Relaxed structures from a DFT study of these cases:
- solid Zr(C16H20)(BH4)2 (C16H20 has SMILES CC(C)(c1ccc[cH-]1)C(C)(C)c1ccc[cH-]1); molecular crystal, 2 formula units per primitive cell
- gaseous Zr(C16H20)(BH4)2 (C16H20 has SMILES CC(C)(c1ccc[cH-]1)C(C)(C)c1ccc[cH-]1); 2 formula units per primitive cell

They can include metastable forms, forms that only their symmetry keeps from distorting, and reference structures, such as a clean host or a free molecule. Many lattices were held, and may come from another functional.

The crystal (Zr(C16H20)(BH4)2), relaxed in rev-vdW-DF2 with the lattice free:
{"group": "P-1", "cell": {"a": 7.638, "b": 9.283, "c": 12.777, "alpha": 77.98, "beta": 78.32, "gamma": 69.19}, "sites": [["B", "2i", 0.1952, 0.857, 0.9159], ["B", "2i", 0.3349, 0.8984, 0.5895], ["C", "2i", 0.0093, 0.6038, 0.7547], ["C", "2i", 0.0183, 0.7328, 0.1931], ["C", "2i", 0.0317, 0.8309, 0.3406], ["C", "2i", 0.0764, 0.2729, 0.6249], ["C", "2i", 0.0813, 0.3377, 0.7155], ["C", "2i", 0.0905, 0.8337, 0.2286], ["C", "2i", 0.1699, 0.4612, 0.715], ["C", "2i", 0.2456, 0.5162, 0.5978], ["C", "2i", 0.2543, 0.4124, 0.9102], ["C", "2i", 0.3323, 0.3926, 0.791], ["C", "2i", 0.3842, 0.0092, 0.2845], ["C", "2i", 0.4313, 0.0475, 0.1722], ["C", "2i", 0.4328, 0.2203, 0.7829], ["C", "2i", 0.4541, 0.0938, 0.8693], ["C", "2i", 0.4713, 0.8456, 0.313], ["C", "2i", 0.4818, 0.4764, 0.7564], ["H", "2i", 0.0436, 0.7109, 0.1101], ["H", "2i", 0.048, 0.8304, 0.9223], ["H", "2i", 0.0593, 0.8976, 0.3924], ["H", "2i", 0.0636, 0.6977, 0.758], ["H", "2i", 0.0654, 0.4257, 0.165], ["H", "2i", 0.0954, 0.3509, 0.3024], ["H", "2i", 0.1305, 0.5573, 0.5478], ["H", "2i", 0.1442, 0.2973, 0.5428], ["H", "2i", 0.1466, 0.3559, 0.9455], ["H", "2i", 0.1575, 0.0013, 0.9123], ["H", "2i", 0.1711, 0.9038, 0.1765], ["H", "2i", 0.1928, 0.5367, 0.9187], ["H", "2i", 0.235, 0.8731, 0.6772], ["H", "2i", 0.2385, 0.9216, 0.519], ["H", "2i", 0.2876, 0.7921, 0.9895], ["H", "2i", 0.2953, 0.6148, 0.5944], ["H", "2i", 0.3009, 0.8186, 0.8307], ["H", "2i", 0.3026, 0.0895, 0.3414], ["H", "2i", 0.3617, 0.4246, 0.5596], ["H", "2i", 0.3667, 0.0229, 0.5871], ["H", "2i", 0.3721, 0.3613, 0.9587], ["H", "2i", 0.3916, 0.1639, 0.1257], ["H", "2i", 0.3932, 0.1023, 0.9532], ["H", "2i", 0.4142, 0.6031, 0.7547], ["H", "2i", 0.417, 0.5654, 0.1847], ["H", "2i", 0.4371, 0.5452, 0.3236], ["H", "2i", 0.4572, 0.7836, 0.3947], ["H", "2i", 0.4852, 0.7928, 0.5824], ["Zr", "2i", 0.2626, 0.0509, 0.749]]}

A free molecule (2 B, 16 C, 28 H and 1 Zr atoms), relaxed in rev-vdW-DF2:
47
pbc="F F F"
H 0.508 1.851 -2.989
H -0.188 0.226 -2.842
H -1.231 1.616 -3.223
H -0.874 3.455 0.013
H -1.753 3.401 -1.54
H 0.01 3.64 -1.514
H -1.786 1.696 1.478
H -3.292 0.857 1.058
H -2.929 2.429 0.331
H -3.291 1.513 -1.973
H -2.602 -0.07 -2.429
H -3.786 0.037 -1.111
H 2.738 1.143 2.307
H 3.876 0.256 0.024
H -0.881 -3.156 2.086
H -0.1 -3.732 -0.435
H 0.225 1.873 1.754
H 2.058 0.43 -1.934
H -1.804 -0.642 2.117
H -0.564 -1.583 -1.959
H 2.348 -0.978 3.647
H 0.591 -1.982 4.022
H 2.446 -3.678 -0.395
H 3.758 -2.232 -1.046
H 0.63 -0.512 2.698
H 1.545 -2.272 2.309
H 1.813 -1.866 -1.009
H 2.862 -2.031 0.711
C -0.367 1.289 -2.629
C -0.822 3.109 -1.027
C -2.48 1.481 0.655
C -2.931 0.547 -1.582
C -0.588 1.586 -1.134
C -1.818 0.756 -0.533
C 2.277 1.115 1.323
C 2.868 0.646 0.136
C -0.953 -2.503 1.221
C -0.554 -2.805 -0.095
C 0.927 1.465 1.031
C 1.89 0.727 -0.903
C -1.431 -1.157 1.236
C -0.765 -1.644 -0.893
C 0.687 1.259 -0.365
C -1.345 -0.62 -0.078
B 1.313 -1.437 3.217
B 2.743 -2.505 -0.445
Zr 1.022 -0.996 0.709
